Relaxed structures from a DFT study of C on Al's site next to F on O's site in Al2O3 (R-3c)

They can include metastable forms and reference structures, such as a clean host or a free molecule. Learned potentials proposed many of the starting structures, and made any amorphous part.

A periodic cell (Al75CFO113, charge +1, net moment 1 μB), relaxed in DD-r2SCAN (32.2% exact exchange):
190
Lattice="4.7188 10.8976 -4.2966 7.0782 -9.5354 -4.2966 -11.797 -1.3622 -4.2966" pbc="T T T"
O -0.704 -1.471 -11.824
O 1.665 0.116 -11.832
O -0.903 1.368 -11.816
Al 0.005 0.005 -10.98
Al -0.004 -2.731 -10.497
Al -2.363 1.365 -10.505
Al 2.362 1.374 -10.469
O -1.633 -5.35 -9.664
O -3.8 -4.089 -9.668
O 0.907 -4.106 -9.665
O -1.635 -2.837 -9.666
O 3.072 -2.848 -9.656
O 0.728 -1.25 -9.677
O 5.44 -1.255 -9.664
O -3.969 -1.242 -9.717
O -1.44 0.005 -9.673
O 3.271 0.002 -9.659
O -4.006 1.258 -9.665
O 0.724 1.258 -9.67
O 5.442 1.252 -9.661
O -1.644 2.847 -9.668
O 3.072 2.853 -9.656
O -3.813 4.094 -9.659
O 0.897 4.111 -9.666
O -1.654 5.372 -9.663
Al -4.72 -5.441 -8.829
Al -0.008 -5.446 -8.819
Al -2.363 -1.356 -8.841
Al 2.355 -1.367 -8.819
Al 7.084 -1.368 -8.83
Al -4.729 2.726 -8.832
Al -0.006 2.735 -8.837
Al 4.716 2.729 -8.822
Al -2.395 6.795 -8.789
Al -4.725 -8.16 -8.35
Al -4.721 -0.001 -8.38
Al -0.004 0.001 -8.356
Al -2.372 4.079 -8.355
Al -2.368 -4.072 -8.348
Al 2.355 -4.091 -8.342
Al 4.72 -0.003 -8.341
Al 9.447 -0.002 -8.346
Al 2.354 4.098 -8.346
Al -4.74 8.128 -8.308
O -5.59 -1.348 -7.649
O -0.916 -9.502 -7.476
O -3.084 -8.269 -7.511
O -5.446 -6.685 -7.516
O -0.748 -6.681 -7.502
O 1.436 -5.464 -7.523
O -3.288 -5.425 -7.507
O -5.469 -4.167 -7.498
O -0.727 -4.193 -7.516
O 4.001 -4.212 -7.53
O -3.093 -2.602 -7.518
O 1.629 -2.616 -7.523
O 6.363 -2.625 -7.537
O -0.914 -1.36 -7.521
O 3.801 -1.363 -7.521
O 8.534 -1.373 -7.528
O -3.08 -0.108 -7.528
O 1.634 -0.111 -7.519
O 6.361 -0.113 -7.531
O -5.475 1.438 -7.485
O -0.729 1.477 -7.525
O 3.992 1.477 -7.528
O 8.722 1.479 -7.527
O -3.29 2.711 -7.517
O 1.436 2.729 -7.524
O 6.162 2.724 -7.52
O -5.455 3.953 -7.502
O -0.735 3.983 -7.521
O 3.991 3.979 -7.515
O 8.718 3.976 -7.52
O -7.801 5.555 -7.517
O -3.094 5.551 -7.509
O 1.624 5.575 -7.527
O -5.637 6.785 -7.508
O -0.934 6.836 -7.536
O -3.113 8.05 -7.482
Al -7.084 -6.808 -6.686
Al -2.39 -6.786 -6.662
Al 2.361 -6.816 -6.678
Al -0.001 -2.718 -6.683
Al 4.725 -2.733 -6.696
Al 9.44 -2.728 -6.682
Al -4.787 -2.623 -6.747
Al -2.363 1.35 -6.689
Al -7.087 1.374 -6.651
Al 2.362 1.361 -6.711
Al 7.075 1.357 -6.688
Al -4.726 5.423 -6.663
Al 4.721 5.445 -6.683
Al -0.008 5.456 -6.687
Al -2.36 9.533 -6.655
Al 2.369 -9.546 -6.174
Al 4.721 -5.457 -6.208
Al -4.742 -5.408 -6.207
Al -0.009 -5.44 -6.194
Al -2.373 -1.37 -6.22
Al 2.375 -1.361 -6.192
Al 7.088 -1.364 -6.218
Al -9.442 2.728 -6.211
Al -4.716 2.703 -6.204
Al -0.014 2.728 -6.218
Al 4.714 2.714 -6.202
Al -2.373 6.807 -6.179
Al 2.37 6.813 -6.204
Al 7.077 6.817 -6.216
O 3.084 -8.068 -5.372
O 0.907 -6.816 -5.378
O 5.646 -6.82 -5.373
O 3.081 -5.572 -5.375
O 7.809 -5.561 -5.366
O -1.655 -5.541 -5.368
O 0.717 -3.977 -5.368
O 5.448 -3.995 -5.372
O -8.702 -3.95 -5.369
O -4.08 -3.916 -5.353
O 3.267 -2.766 -5.417
O -1.454 -2.719 -5.368
O -4.026 -1.47 -5.368
O 0.729 -1.473 -5.363
O 5.456 -1.51 -5.419
O -8.437 -1.394 -5.351
O -1.65 0.1 -5.368
O 3.092 0.136 -5.361
O -8.501 1.343 -5.371
O -3.828 1.337 -5.366
O 0.888 1.35 -5.384
O 5.606 1.357 -5.371
O -1.65 2.604 -5.375
O 3.06 2.621 -5.38
O -4.006 4.178 -5.367
O 0.717 4.195 -5.376
O 5.434 4.193 -5.362
O -1.449 5.445 -5.379
O 3.274 5.45 -5.367
O 0.723 6.702 -5.385
O 5.448 6.705 -5.366
O 3.106 8.289 -5.372
O 0.933 9.532 -5.362
O -6.355 -2.507 -5.331
O -6.444 -0.14 -5.349
O -6.354 2.528 -5.337
C -7.079 -1.352 -5.127
Al 4.728 -8.178 -4.534
Al -2.374 -4.072 -4.537
Al 2.359 -4.095 -4.543
Al 4.775 -0.096 -4.485
Al -9.439 0.042 -4.486
Al -4.681 -0.019 -4.491
Al -0.018 -0.02 -4.537
Al -2.364 4.081 -4.534
Al 2.352 4.093 -4.541
Al 4.733 8.177 -4.537
Al 2.361 -6.814 -4.055
Al 0.01 -2.734 -4.053
Al 4.706 -2.746 -4.083
Al -2.348 1.361 -4.056
Al 2.278 1.369 -4.142
Al 0 5.442 -4.064
Al 4.714 5.447 -4.057
Al -4.674 -2.714 -4.013
Al -7.105 1.404 -3.972
O 3.96 -1.299 -3.371
F 3.925 1.378 -3.296
O 1.633 -5.345 -3.224
O -0.914 -4.089 -3.219
O 3.797 -4.1 -3.227
O -3.059 -2.821 -3.212
O 1.643 -2.84 -3.219
O -5.416 -1.262 -3.185
O -0.692 -1.251 -3.211
O -3.26 -0.002 -3.212
O 1.499 0.017 -3.197
O -5.45 1.229 -3.233
O -0.704 1.244 -3.225
O -3.083 2.821 -3.222
O 1.64 2.827 -3.228
O -0.911 4.076 -3.228
O 3.806 4.073 -3.212
O 1.639 5.331 -3.225
Al 2.47 -1.371 -2.453
Al -2.328 -1.351 -2.368
Al 0.004 2.723 -2.386
Al 0.043 0 -1.908
O 1.005 -1.321 -1.059
O -1.608 -0.11 -1.073
O 0.761 1.47 -1.07

A periodic cell (Al75CFO113), relaxed in DD-r2SCAN (32.2% exact exchange):
190
Lattice="4.7188 10.8976 -4.2966 7.0782 -9.5354 -4.2966 -11.797 -1.3622 -4.2966" pbc="T T T"
O -0.708 -1.474 -11.819
O 1.652 0.118 -11.822
O -0.909 1.368 -11.813
Al 0.005 0.006 -10.978
Al -0.005 -2.733 -10.498
Al -2.368 1.362 -10.505
Al 2.367 1.374 -10.452
O -1.637 -5.347 -9.663
O -3.804 -4.086 -9.668
O 0.903 -4.108 -9.665
O -1.638 -2.836 -9.664
O 0.722 -1.254 -9.673
O 5.456 -1.262 -9.689
O -3.973 -1.243 -9.722
O -1.444 0.004 -9.672
O 3.256 -0.008 -9.681
O -4.009 1.257 -9.666
O 0.718 1.259 -9.663
O 5.442 1.27 -9.685
O -1.644 2.843 -9.667
O -3.814 4.088 -9.665
O 0.892 4.117 -9.661
O -1.653 5.364 -9.663
O 3.066 -2.869 -9.641
O 3.058 2.869 -9.64
Al -4.72 -5.438 -8.829
Al -0.012 -5.444 -8.818
Al -2.369 -1.357 -8.84
Al 2.362 -1.362 -8.833
Al 7.077 -1.365 -8.844
Al -4.73 2.724 -8.832
Al -0.005 2.737 -8.835
Al 4.718 2.721 -8.836
Al -2.394 6.788 -8.782
Al 4.721 -0.003 -8.457
Al -4.723 0.001 -8.383
Al -0.005 -0.001 -8.355
Al -2.37 4.07 -8.353
Al -4.733 -8.155 -8.349
Al -2.374 -4.065 -8.343
Al 2.354 -4.089 -8.342
Al 9.446 -0.004 -8.346
Al 2.357 4.098 -8.345
Al -4.747 8.136 -8.32
O -5.594 -1.337 -7.649
O 6.356 -0.114 -7.552
O -3.118 -8.253 -7.507
O -5.452 -6.68 -7.518
O -0.746 -6.67 -7.505
O 1.437 -5.458 -7.519
O -3.29 -5.423 -7.508
O -5.471 -4.162 -7.492
O -0.73 -4.186 -7.515
O 4.003 -4.211 -7.527
O -3.105 -2.599 -7.516
O 1.626 -2.614 -7.521
O 6.365 -2.628 -7.537
O -0.917 -1.361 -7.52
O 3.804 -1.359 -7.541
O 8.535 -1.376 -7.526
O -3.081 -0.106 -7.533
O 1.631 -0.111 -7.519
O -5.476 1.435 -7.481
O -0.73 1.475 -7.522
O 3.997 1.473 -7.548
O 8.721 1.479 -7.524
O -3.291 2.703 -7.519
O 1.437 2.728 -7.52
O 6.166 2.727 -7.52
O -5.455 3.95 -7.503
O -0.731 3.977 -7.519
O 3.994 3.981 -7.513
O 8.718 3.978 -7.518
O -7.805 5.549 -7.515
O -3.09 5.515 -7.505
O 1.63 5.571 -7.521
O -5.646 6.781 -7.511
O -0.928 6.821 -7.526
O -0.98 -9.393 -7.429
O -3.173 7.941 -7.439
Al -2.358 9.535 -6.99
Al -7.085 -6.805 -6.683
Al -2.392 -6.79 -6.664
Al 2.363 -6.816 -6.675
Al 0 -2.714 -6.68
Al 4.723 -2.72 -6.707
Al 9.437 -2.729 -6.679
Al -4.823 -2.605 -6.718
Al -2.363 1.347 -6.686
Al 7.065 1.348 -6.699
Al 2.376 1.356 -6.721
Al -4.721 5.423 -6.666
Al 4.725 5.443 -6.68
Al -0.008 5.454 -6.685
Al -7.083 1.337 -6.625
Al 2.368 -9.55 -6.158
Al 4.723 -5.451 -6.208
Al -4.742 -5.403 -6.206
Al -0.009 -5.438 -6.195
Al -2.377 -1.373 -6.222
Al 2.379 -1.358 -6.206
Al 7.084 -1.362 -6.231
Al -9.437 2.725 -6.212
Al -4.72 2.701 -6.203
Al -0.009 2.724 -6.218
Al 4.716 2.71 -6.215
Al -2.374 6.811 -6.163
Al 2.373 6.813 -6.205
Al 7.077 6.82 -6.218
O 3.089 -8.063 -5.365
O 0.908 -6.809 -5.375
O 5.643 -6.817 -5.372
O 3.083 -5.568 -5.374
O 7.806 -5.556 -5.371
O -1.653 -5.536 -5.368
O -8.702 -3.963 -5.374
O 0.72 -3.975 -5.367
O 5.449 -3.99 -5.372
O 3.269 -2.761 -5.423
O -1.449 -2.716 -5.367
O -4.016 -1.464 -5.373
O 0.734 -1.471 -5.364
O 5.457 -1.506 -5.424
O -1.643 0.1 -5.373
O 3.095 0.134 -5.366
O -8.515 1.35 -5.376
O -3.82 1.341 -5.365
O 0.891 1.348 -5.384
O 5.606 1.357 -5.376
O -1.645 2.606 -5.373
O 3.064 2.617 -5.384
O -4.008 4.17 -5.363
O 0.72 4.192 -5.375
O 5.435 4.189 -5.363
O -1.446 5.439 -5.372
O 3.276 5.446 -5.364
O 0.73 6.698 -5.382
O 5.449 6.699 -5.366
O 3.112 8.285 -5.373
O -4.065 -3.923 -5.35
O -6.323 -2.525 -5.265
O -8.467 -1.416 -5.279
O -6.446 -0.098 -5.276
O -6.356 2.542 -5.338
O 0.956 9.536 -5.347
C -7.083 -1.355 -4.799
Al 4.73 -8.18 -4.533
Al -2.368 -4.07 -4.535
Al 2.363 -4.089 -4.542
Al 4.776 -0.094 -4.485
Al -9.445 0.045 -4.477
Al -4.676 -0.015 -4.484
Al -0.015 -0.02 -4.537
Al -2.365 4.08 -4.533
Al 2.357 4.087 -4.539
Al 4.733 8.171 -4.535
Al 2.362 -6.813 -4.055
Al 4.71 -2.743 -4.086
Al -2.34 1.366 -4.055
Al 2.28 1.365 -4.144
Al 0.002 5.441 -4.063
Al 4.713 5.437 -4.051
Al -4.674 -2.726 -4.024
Al 0.019 -2.731 -4.048
Al -7.093 1.406 -3.985
O 3.969 -1.299 -3.373
F 3.922 1.366 -3.295
O 1.635 -5.342 -3.223
O -0.905 -4.09 -3.218
O 3.799 -4.1 -3.232
O -3.047 -2.828 -3.215
O 1.652 -2.832 -3.217
O -0.687 -1.25 -3.212
O -3.229 0.019 -3.209
O 1.507 0.018 -3.191
O -5.439 1.24 -3.222
O -0.695 1.246 -3.226
O -3.078 2.827 -3.22
O 1.639 2.825 -3.233
O -0.908 4.076 -3.226
O 3.811 4.06 -3.209
O 1.642 5.328 -3.225
O -5.289 -1.262 -3.141
Al 2.501 -1.352 -2.427
Al -2.329 -1.347 -2.371
Al 0.008 2.723 -2.383
Al 0.049 -0.002 -1.906
O 0.994 -1.329 -1.057
O -1.599 -0.109 -1.069
O 0.754 1.474 -1.069

A periodic cell (Al75CFO113, charge +2), relaxed in r2SCAN:
190
Lattice="4.7594 10.9914 -4.332 7.1392 -9.6175 -4.332 -11.8986 -1.3739 -4.332" pbc="T T T"
O -0.703 -1.48 -11.925
O 1.697 0.121 -11.95
O -0.908 1.382 -11.913
Al 0.006 0.009 -11.075
Al -0.005 -2.753 -10.581
Al -2.385 1.377 -10.587
Al 2.385 1.388 -10.545
O -1.647 -2.86 -9.752
O -4.003 -1.255 -9.792
O 0.74 -1.257 -9.764
O -1.449 0.008 -9.754
O 0.733 1.269 -9.755
O -1.646 -5.394 -9.744
O -3.833 -4.121 -9.744
O 0.916 -4.141 -9.744
O 3.098 -2.87 -9.737
O 5.484 -1.265 -9.742
O 3.301 0.004 -9.738
O -4.043 1.266 -9.738
O 5.49 1.261 -9.74
O -1.66 2.873 -9.747
O 3.101 2.876 -9.738
O -3.847 4.126 -9.734
O 0.902 4.149 -9.744
O -1.678 5.422 -9.74
Al -4.761 -5.485 -8.903
Al -0.008 -5.479 -8.892
Al -2.375 -1.365 -8.924
Al 2.374 -1.379 -8.89
Al 7.146 -1.38 -8.901
Al -4.772 2.748 -8.907
Al -0.007 2.758 -8.911
Al 4.756 2.753 -8.891
Al -2.45 6.822 -8.843
Al -4.775 -8.223 -8.414
Al -2.378 -4.114 -8.426
Al 2.378 -4.127 -8.404
Al -4.764 -0.008 -8.443
Al 0 0.003 -8.423
Al 4.761 -0.003 -8.389
Al 9.528 0.001 -8.409
Al -2.394 4.102 -8.419
Al 2.372 4.132 -8.408
Al -4.806 8.169 -8.349
O -5.635 -1.379 -7.701
O -0.903 -9.592 -7.56
O -3.107 -8.333 -7.569
O -5.496 -6.737 -7.574
O -0.765 -6.722 -7.556
O -3.321 -5.464 -7.566
O 1.448 -5.516 -7.587
O -0.73 -4.227 -7.581
O 4.036 -4.249 -7.59
O -3.091 -2.627 -7.59
O 1.646 -2.638 -7.585
O 6.415 -2.645 -7.599
O -0.915 -1.369 -7.583
O 3.834 -1.376 -7.579
O 8.606 -1.381 -7.592
O -3.106 -0.115 -7.586
O 1.651 -0.111 -7.581
O 6.416 -0.114 -7.589
O -0.734 1.49 -7.587
O 4.027 1.49 -7.586
O 8.798 1.493 -7.587
O -3.324 2.728 -7.575
O 6.214 2.744 -7.579
O 1.447 2.753 -7.585
O -5.507 3.979 -7.561
O -0.745 4.019 -7.584
O 4.023 4.011 -7.578
O 8.792 4.008 -7.581
O -7.871 5.607 -7.583
O -3.128 5.597 -7.567
O 1.632 5.628 -7.594
O -5.693 6.828 -7.563
O -0.953 6.908 -7.618
O -3.143 8.139 -7.563
O -5.521 -4.193 -7.548
O -5.533 1.438 -7.53
Al 4.765 -2.759 -6.75
Al -4.757 -2.663 -6.844
Al 2.382 1.374 -6.767
Al -7.149 -6.869 -6.743
Al 2.385 -6.877 -6.736
Al -2.419 -6.833 -6.708
Al 0.005 -2.742 -6.746
Al 9.519 -2.745 -6.746
Al -2.38 1.358 -6.747
Al 7.138 1.368 -6.742
Al -7.17 1.461 -6.735
Al -4.773 5.457 -6.71
Al -0.012 5.503 -6.747
Al 4.757 5.488 -6.747
Al -2.38 9.615 -6.676
Al -4.792 -5.455 -6.251
Al 4.763 -5.504 -6.255
Al -2.375 -1.377 -6.272
Al 7.149 -1.376 -6.266
Al -9.539 2.767 -6.264
Al -0.015 2.751 -6.266
Al 2.39 6.872 -6.253
Al 7.132 6.857 -6.267
Al 2.39 -9.632 -6.213
Al -0.008 -5.486 -6.241
Al 2.396 -1.372 -6.239
Al -4.751 2.719 -6.247
Al 4.755 2.734 -6.246
Al -2.397 6.867 -6.217
O 3.293 -2.789 -5.456
O 5.502 -1.525 -5.458
O 3.109 -8.14 -5.42
O 0.915 -6.882 -5.429
O 5.696 -6.879 -5.417
O -1.671 -5.59 -5.411
O 3.107 -5.624 -5.421
O 7.874 -5.606 -5.405
O -8.789 -3.977 -5.416
O 0.723 -4.013 -5.417
O 5.493 -4.028 -5.411
O -4.121 -3.94 -5.4
O -1.465 -2.743 -5.413
O -6.488 -2.481 -5.376
O -4.061 -1.497 -5.415
O 0.738 -1.486 -5.404
O -8.432 -1.361 -5.407
C -7.136 -1.365 -5.415
O -6.497 -0.232 -5.409
O -1.661 0.101 -5.408
O 3.121 0.138 -5.398
O -3.86 1.338 -5.407
O -8.56 1.364 -5.418
O 0.897 1.362 -5.424
O 5.654 1.365 -5.405
O -6.412 2.544 -5.377
O -1.665 2.625 -5.418
O 3.086 2.646 -5.42
O -4.041 4.211 -5.409
O 0.719 4.234 -5.423
O 5.478 4.227 -5.403
O -1.463 5.495 -5.428
O 3.299 5.499 -5.417
O 0.724 6.763 -5.437
O 5.494 6.762 -5.412
O 3.132 8.362 -5.417
O 0.939 9.613 -5.409
Al 4.769 -8.248 -4.573
Al -2.385 -4.113 -4.577
Al 2.377 -4.139 -4.59
Al -0.017 -0.021 -4.577
Al -2.384 4.115 -4.573
Al 2.366 4.136 -4.588
Al 4.764 8.244 -4.577
Al 4.817 -0.102 -4.53
Al -4.679 -0.033 -4.511
Al -9.528 0.086 -4.507
Al 2.298 1.386 -4.173
Al 2.381 -6.879 -4.085
Al 0 -2.762 -4.094
Al 4.742 -2.77 -4.111
Al -2.358 1.378 -4.085
Al -0.005 5.492 -4.096
Al 4.755 5.507 -4.099
Al -4.676 -2.745 -4.02
Al -7.178 1.453 -3.975
O 3.984 -1.306 -3.384
O 1.645 -5.399 -3.251
O -0.923 -4.128 -3.25
O 1.643 -2.887 -3.255
O -5.502 1.223 -3.278
F 3.967 1.411 -3.309
O 1.656 2.858 -3.251
O -0.921 4.113 -3.255
O 1.646 5.384 -3.253
O 3.824 -4.134 -3.249
O -3.068 -2.844 -3.234
O -5.479 -1.284 -3.231
O -0.688 -1.261 -3.235
O -3.283 -0.007 -3.235
O 1.526 0.018 -3.21
O -0.703 1.253 -3.248
O -3.109 2.843 -3.248
O 3.824 4.139 -3.248
Al 2.447 -1.431 -2.513
Al -2.335 -1.361 -2.381
Al 0.004 2.75 -2.409
Al 0.049 0.007 -1.917
O 1.025 -1.331 -1.07
O -1.618 -0.11 -1.081
O 0.776 1.489 -1.077

A periodic cell (Al75CFO113, charge +1, net moment 1 μB), relaxed in r2SCAN:
190
Lattice="4.7594 10.9914 -4.332 7.1392 -9.6175 -4.332 -11.8986 -1.3739 -4.332" pbc="T T T"
O -0.71 -1.484 -11.92
O 1.68 0.117 -11.929
O -0.911 1.38 -11.913
Al 0.005 0.005 -11.073
Al -0.004 -2.754 -10.581
Al -2.384 1.377 -10.589
Al 2.383 1.386 -10.552
O -4.003 -1.253 -9.798
O 0.734 -1.261 -9.757
O -1.452 0.006 -9.753
O -1.647 -5.396 -9.743
O -3.833 -4.124 -9.747
O 0.915 -4.141 -9.745
O -1.65 -2.861 -9.746
O 3.098 -2.873 -9.734
O 5.486 -1.265 -9.744
O 3.299 0.001 -9.739
O -4.041 1.269 -9.744
O 0.73 1.269 -9.75
O 5.489 1.263 -9.741
O -1.658 2.872 -9.748
O 3.098 2.878 -9.734
O -3.845 4.129 -9.739
O 0.904 4.147 -9.745
O -1.669 5.418 -9.742
Al -4.76 -5.488 -8.904
Al -0.009 -5.492 -8.893
Al -2.383 -1.367 -8.917
Al 2.375 -1.379 -8.894
Al 7.145 -1.38 -8.905
Al -4.77 2.75 -8.907
Al -0.006 2.759 -8.912
Al 4.757 2.752 -8.896
Al -2.418 6.853 -8.862
Al -4.767 -8.23 -8.417
Al -2.388 -4.106 -8.415
Al 2.376 -4.126 -8.408
Al -4.763 -0.001 -8.447
Al -0.005 0.001 -8.422
Al 4.761 -0.003 -8.409
Al 9.528 -0.002 -8.413
Al -2.392 4.114 -8.421
Al 2.374 4.133 -8.412
Al -4.783 8.197 -8.373
O -5.638 -1.36 -7.714
O -3.111 -8.339 -7.573
O -5.493 -6.742 -7.578
O -0.754 -6.737 -7.563
O -3.317 -5.471 -7.569
O 1.448 -5.51 -7.584
O -5.516 -4.202 -7.559
O -0.734 -4.228 -7.578
O 4.036 -4.249 -7.592
O -3.12 -2.624 -7.58
O 1.642 -2.638 -7.585
O 6.417 -2.648 -7.6
O -0.922 -1.372 -7.583
O 3.834 -1.375 -7.584
O 8.607 -1.385 -7.59
O -3.107 -0.109 -7.59
O 1.648 -0.112 -7.582
O 6.416 -0.115 -7.594
O -0.735 1.49 -7.587
O 4.027 1.49 -7.591
O 8.798 1.492 -7.589
O -3.319 2.734 -7.579
O 6.216 2.747 -7.582
O 1.448 2.753 -7.585
O -5.503 3.987 -7.564
O -0.741 4.017 -7.583
O 4.025 4.013 -7.577
O 8.793 4.01 -7.581
O -7.869 5.603 -7.579
O -3.121 5.599 -7.571
O 1.638 5.623 -7.589
O -5.686 6.843 -7.569
O -0.942 6.895 -7.598
O -0.925 -9.581 -7.535
O -5.523 1.45 -7.546
O -3.142 8.117 -7.542
Al 4.765 -2.756 -6.754
Al -4.828 -2.644 -6.806
Al 2.383 1.373 -6.77
Al -7.145 -6.866 -6.743
Al 2.382 -6.874 -6.734
Al -2.411 -6.844 -6.718
Al 9.521 -2.751 -6.739
Al -0.001 -2.741 -6.74
Al -7.149 1.389 -6.706
Al -2.383 1.361 -6.747
Al 7.136 1.368 -6.746
Al -4.767 5.469 -6.72
Al -0.009 5.503 -6.744
Al 4.761 5.492 -6.74
Al -2.38 9.615 -6.716
Al -4.784 -5.453 -6.256
Al 4.763 -5.504 -6.257
Al -2.393 -1.382 -6.27
Al 7.15 -1.376 -6.267
Al -4.757 2.726 -6.253
Al 4.755 2.737 -6.251
Al -9.524 2.752 -6.26
Al -0.014 2.751 -6.268
Al 2.391 6.872 -6.253
Al 7.137 6.875 -6.265
Al 2.389 -9.629 -6.221
Al -0.009 -5.486 -6.243
Al 2.395 -1.373 -6.241
Al -2.394 6.866 -6.226
O 3.295 -2.79 -5.463
O 5.504 -1.523 -5.465
O 3.111 -8.137 -5.416
O 0.915 -6.875 -5.423
O 5.695 -6.879 -5.417
O -1.67 -5.589 -5.412
O 3.108 -5.62 -5.42
O 7.876 -5.609 -5.41
O -8.778 -3.983 -5.414
O 0.723 -4.011 -5.412
O 5.495 -4.029 -5.416
O -4.114 -3.949 -5.396
O -1.467 -2.742 -5.412
O -6.41 -2.53 -5.377
O -4.061 -1.483 -5.412
O 0.736 -1.486 -5.407
O -8.512 -1.405 -5.397
O -6.497 -0.14 -5.395
O -1.664 0.101 -5.412
O 3.119 0.137 -5.405
O -3.861 1.348 -5.41
O -8.574 1.357 -5.415
O 0.895 1.362 -5.428
O 5.655 1.369 -5.415
O -6.409 2.55 -5.381
O -1.664 2.627 -5.419
O 3.086 2.643 -5.425
O -4.04 4.214 -5.411
O 0.722 4.232 -5.421
O 5.481 4.229 -5.406
O -1.461 5.492 -5.423
O 3.302 5.496 -5.411
O 0.729 6.759 -5.43
O 5.495 6.762 -5.411
O 3.133 8.36 -5.417
O 0.942 9.614 -5.405
C -7.14 -1.364 -5.162
Al 4.769 -8.249 -4.573
Al -2.394 -4.107 -4.577
Al 2.38 -4.131 -4.584
Al -0.02 -0.02 -4.577
Al -2.384 4.116 -4.574
Al 2.372 4.128 -4.581
Al 4.773 8.247 -4.576
Al 4.818 -0.099 -4.523
Al -9.52 0.044 -4.523
Al -4.72 -0.02 -4.528
Al 2.296 1.38 -4.176
Al 2.382 -6.874 -4.086
Al 0.01 -2.758 -4.084
Al 4.747 -2.77 -4.114
Al -2.368 1.373 -4.087
Al -0.001 5.489 -4.095
Al 4.754 5.494 -4.088
Al -4.712 -2.739 -4.043
Al -7.166 1.418 -4.001
O 3.996 -1.31 -3.4
O 1.647 -5.391 -3.25
O 3.829 -4.135 -3.253
O -5.497 1.239 -3.259
O -0.709 1.254 -3.251
F 3.959 1.388 -3.321
O 1.653 2.851 -3.255
O -0.919 4.111 -3.255
O 1.653 5.377 -3.251
O -0.921 -4.124 -3.246
O 1.658 -2.865 -3.246
O -3.084 -2.846 -3.238
O -5.459 -1.273 -3.209
O -0.697 -1.262 -3.238
O -3.287 -0.002 -3.239
O 1.513 0.017 -3.222
O -3.109 2.846 -3.248
O 3.838 4.109 -3.238
Al 2.494 -1.384 -2.478
Al -2.348 -1.363 -2.39
Al 0.004 2.746 -2.408
Al 0.045 -0.001 -1.921
O 1.014 -1.333 -1.067
O -1.621 -0.111 -1.082
O 0.768 1.483 -1.079
